Relaxed structures: Fm-3m Au(110) on C2/m Ga2O3(100)

6 cells of Au(110) on 4 of Ga2O3(100), with [1-10] along [001]; the film is strained by −0.1% and −1.4% in the plane and +1.4% along its normal. The learned potential PET-MAD placed the film on the substrate, for up to three pairs of terminations. DFT then relaxed up to 6 Å on each side of the interface, with the rest of the substrate held and the rest of the film rigid, and the same atoms of each slab alone.

The interface (Au48Ga64O96), relaxed in r2SCAN+rVV10:
208
Lattice="0 5.807 0 -12.1587 0 0 0 0 48" pbc="T T F"
O -10.641 1.219 6.798
O -7.601 1.219 6.798
O -4.562 1.219 6.798
O -1.522 1.219 6.798
O -10.639 4.522 6.816
O -7.599 4.522 6.816
O -4.56 4.522 6.816
O -1.52 4.522 6.816
Ga -9.121 5.777 7.075
Ga -6.081 5.777 7.075
Ga -3.042 5.777 7.075
Ga -0.002 5.777 7.075
Ga -10.639 2.866 7.675
Ga -7.6 2.866 7.675
Ga -4.56 2.866 7.675
Ga -1.52 2.866 7.675
O -9.12 2.854 8.737
O -6.08 2.854 8.737
O -3.04 2.854 8.737
O 0 2.854 8.737
O -9.119 5.8 8.966
O -6.079 5.8 8.966
O -3.04 5.8 8.966
O 0 5.8 8.966
Ga -10.639 5.769 9.98
Ga -7.599 5.769 9.98
Ga -4.559 5.769 9.98
Ga -1.52 5.769 9.98
Ga -9.121 2.958 10.686
Ga -6.081 2.958 10.686
Ga -3.042 2.958 10.686
Ga -0.002 2.958 10.686
O -10.641 4.153 10.821
O -7.601 4.153 10.821
O -4.561 4.153 10.821
O -1.522 4.153 10.821
O -10.64 1.573 10.89
O -7.6 1.573 10.89
O -4.561 1.573 10.89
O -1.521 1.573 10.89
O -9.119 2.749 12.709
O -6.079 2.749 12.709
O -3.04 2.749 12.709
O 0 2.749 12.709
O -9.119 0.141 12.797
O -6.079 0.141 12.797
O -3.04 0.141 12.797
O 0 0.141 12.797
Ga -10.639 1.353 12.877
Ga -7.599 1.353 12.877
Ga -4.559 1.353 12.877
Ga -1.52 1.353 12.877
Ga -9.119 4.341 13.685
Ga -6.079 4.341 13.685
Ga -3.04 4.341 13.685
Ga 0 4.341 13.685
O -10.639 4.299 14.724
O -7.599 4.299 14.724
O -4.559 4.299 14.724
O -1.52 4.299 14.724
O -10.639 1.485 14.808
O -7.599 1.485 14.808
O -4.559 1.485 14.808
O -1.52 1.485 14.808
Ga -9.119 1.442 15.847
Ga -6.079 1.442 15.847
Ga -3.04 1.442 15.847
Ga 0 1.442 15.847
Ga -10.639 4.431 16.654
Ga -7.599 4.431 16.654
Ga -4.559 4.431 16.654
Ga -1.52 4.431 16.654
O -9.119 5.643 16.734
O -6.079 5.643 16.734
O -3.04 5.643 16.734
O 0 5.643 16.734
O -9.119 3.035 16.822
O -6.079 3.035 16.822
O -3.04 3.035 16.822
O 0 3.035 16.822
O -10.639 1.599 18.739
O -7.599 1.599 18.739
O -4.559 1.599 18.739
O -1.52 1.599 18.739
O -10.639 4.206 18.651
O -7.599 4.206 18.651
O -4.559 4.206 18.651
O -1.52 4.206 18.651
Ga -9.119 2.811 18.819
Ga -6.079 2.811 18.819
Ga -3.04 2.811 18.819
Ga 0 2.811 18.819
Ga -10.639 5.799 19.627
Ga -7.599 5.799 19.627
Ga -4.559 5.799 19.627
Ga -1.52 5.799 19.627
O -9.119 2.943 20.749
O -6.079 2.943 20.749
O -3.04 2.943 20.749
O 0 2.943 20.749
O -9.119 5.756 20.665
O -6.079 5.756 20.665
O -3.04 5.756 20.665
O 0 5.756 20.665
Ga -10.639 2.9 21.788
Ga -7.599 2.9 21.788
Ga -4.559 2.9 21.788
Ga -1.52 2.9 21.788
Ga -9.119 0.081 22.596
Ga -6.079 0.081 22.596
Ga -3.04 0.081 22.596
Ga 0 0.081 22.596
O -10.639 1.293 22.676
O -7.599 1.293 22.676
O -4.559 1.293 22.676
O -1.52 1.293 22.676
O -10.639 4.492 22.764
O -7.599 4.492 22.764
O -4.559 4.492 22.764
O -1.52 4.492 22.764
O 0 3.078 24.641
O -9.116 5.665 24.587
O -6.079 5.669 24.595
O -3.042 5.665 24.586
O 0 5.66 24.576
O -9.114 3.072 24.661
O -6.079 3.065 24.676
O -3.044 3.072 24.66
Ga -10.634 4.272 24.758
Ga -7.594 4.273 24.773
Ga -4.565 4.273 24.773
Ga -1.524 4.272 24.757
Ga -9.105 1.462 25.525
Ga -3.053 1.462 25.523
Ga 0 1.465 25.485
Ga -6.08 1.46 25.56
O -10.647 1.434 26.519
O -1.511 1.435 26.518
O -7.606 1.432 26.574
O -4.552 1.432 26.572
O -10.644 4.381 26.695
O -7.6 4.382 26.713
O -4.558 4.382 26.713
O -1.514 4.381 26.695
Ga -9.124 4.367 27.748
Ga -3.034 4.367 27.747
Ga 0 4.367 27.738
Ga -6.079 4.368 27.771
Ga -10.63 1.458 28.412
Ga -1.527 1.458 28.41
Ga -7.588 1.458 28.503
Ga -4.57 1.458 28.499
O -9.156 0.188 28.647
O -3.003 0.188 28.647
O -9.155 2.729 28.626
O -6.077 2.73 28.633
O -3.003 2.729 28.626
O 0 2.724 28.632
O -6.077 0.188 28.656
O 0 0.194 28.651
Au -8.054 0.016 31.061
Au -4.066 0.015 31.064
Au -12.137 2.923 31.147
Au -8.053 2.898 31.057
Au -4.067 2.9 31.061
Au -12.137 5.801 31.15
Au -10.086 1.46 32.379
Au -6.06 1.459 32.398
Au -2.032 1.46 32.377
Au -10.069 4.362 32.384
Au -6.061 4.362 32.38
Au -2.048 4.362 32.384
Au -12.138 0.011 33.925
Au -8.079 0.007 33.923
Au -4.039 0.008 33.923
Au -12.138 2.911 33.926
Au -8.079 2.914 33.923
Au -4.04 2.914 33.923
Au -10.109 1.462 35.36
Au -6.059 1.462 35.367
Au -2.009 1.462 35.36
Au -10.112 4.365 35.361
Au -6.059 4.365 35.369
Au -2.007 4.365 35.361
Au -12.139 0.01 36.831
Au -8.086 0.01 36.831
Au -4.033 0.01 36.831
Au -12.139 2.914 36.831
Au -8.086 2.914 36.831
Au -4.033 2.914 36.831
Au -10.114 1.462 38.272
Au -6.061 1.462 38.272
Au -2.008 1.462 38.272
Au -10.114 4.366 38.272
Au -6.061 4.366 38.272
Au -2.008 4.366 38.272
Au -12.139 0.007 39.853
Au -8.086 0.007 39.853
Au -4.033 0.007 39.853
Au -12.139 2.91 39.853
Au -8.086 2.91 39.853
Au -4.033 2.91 39.853
Au -10.11 1.458 41.152
Au -6.057 1.458 41.152
Au -2.004 1.458 41.152
Au -10.11 4.362 41.152
Au -6.057 4.362 41.152
Au -2.004 4.362 41.152

The strained slab of Fm-3m Au(110) alone (Au48), relaxed in r2SCAN+rVV10:
48
Lattice="0 5.807 0 -12.1587 0 0 0 0 24" pbc="T T F"
Au -12.137 0.011 6.985
Au -8.082 0.011 6.986
Au -4.032 0.011 6.987
Au -12.138 2.915 6.984
Au -8.082 2.916 6.986
Au -4.032 2.915 6.987
Au -10.11 1.464 8.267
Au -6.058 1.464 8.273
Au -2.005 1.464 8.27
Au -10.111 4.367 8.269
Au -6.057 4.367 8.274
Au -2.005 4.367 8.27
Au -12.137 0.015 9.836
Au -8.087 0.014 9.838
Au -4.031 0.015 9.839
Au -12.137 2.918 9.836
Au -8.087 2.917 9.838
Au -4.031 2.918 9.839
Au -10.113 1.467 11.267
Au -6.059 1.467 11.267
Au -2.005 1.467 11.266
Au -10.113 4.37 11.267
Au -6.06 4.37 11.267
Au -2.005 4.371 11.267
Au -12.139 0.015 12.752
Au -8.086 0.015 12.752
Au -4.033 0.015 12.752
Au -12.139 2.919 12.752
Au -8.086 2.919 12.752
Au -4.033 2.919 12.752
Au -10.114 1.468 14.194
Au -6.061 1.468 14.194
Au -2.008 1.468 14.194
Au -10.114 4.371 14.194
Au -6.061 4.371 14.194
Au -2.008 4.371 14.194
Au -12.139 0.012 15.775
Au -8.086 0.012 15.775
Au -4.033 0.012 15.775
Au -12.139 2.916 15.775
Au -8.086 2.916 15.775
Au -4.033 2.916 15.775
Au -10.11 1.463 17.073
Au -6.057 1.463 17.073
Au -2.004 1.463 17.073
Au -10.11 4.367 17.073
Au -6.057 4.367 17.073
Au -2.004 4.367 17.073
